Relaxed structures: P21/c TaON(100) on Fd-3m C(100)

1 cell of TaON(100) on 4 of C(100), with [010] along [011]; the film is strained by +0.0% and −2.7% in the plane and +0.9% along its normal. The learned potential PET-MAD placed the film on the substrate, for up to three pairs of terminations. DFT then relaxed up to 6 Å on each side of the interface, with the rest of the substrate held and the rest of the film rigid, and the same atoms of each slab alone.

The strained slab of P21/c TaON(100) alone (16 N, 16 O and 16 Ta atoms), relaxed in r2SCAN+rVV10:
48
Lattice="5.0329 0 0 0 5.0329 0 0 0 33.6" pbc="T T F"
O 2.306 1.934 7.3
O 2.728 4.451 7.3
Ta 3.424 0.892 8.435
Ta 1.611 3.408 8.435
N 4.997 2.1 9.046
N 0.038 4.616 9.046
N 2.543 2.175 9.786
N 2.491 4.692 9.786
Ta 0.994 0.876 10.418
Ta 4.04 3.393 10.417
O 4.618 0.066 11.536
O 0.418 2.584 11.535
O 2.082 0.85 12.2
O 2.954 3.367 12.2
Ta 3.543 0.05 13.309
Ta 1.488 2.57 13.307
N 5.01 1.26 14.057
N 0.034 3.777 14.056
N 2.545 1.37 14.608
N 2.489 3.885 14.608
Ta 1.031 0.059 15.358
Ta 4.008 2.58 15.357
O 0.414 1.759 16.482
O 4.632 4.272 16.484
O 2.104 0.064 17.12
O 2.926 2.588 17.115
Ta 1.488 1.769 18.241
Ta 3.543 4.282 18.244
N 5.01 0.459 18.991
N 0.034 2.976 18.99
N 2.545 0.569 19.543
N 2.489 3.084 19.542
Ta 4.008 1.779 20.291
Ta 1.031 4.291 20.293
O 0.433 0.966 21.394
O 4.607 3.481 21.394
O 2.929 1.785 22.065
O 2.111 4.301 22.067
Ta 1.536 0.953 23.189
Ta 3.501 3.47 23.192
N 0.04 2.178 23.823
N 5.001 4.694 23.822
N 2.509 2.26 24.561
N 2.53 4.777 24.561
Ta 4.125 0.968 25.169
Ta 0.913 3.485 25.172
O 4.923 2.333 26.324
O 0.119 4.851 26.324
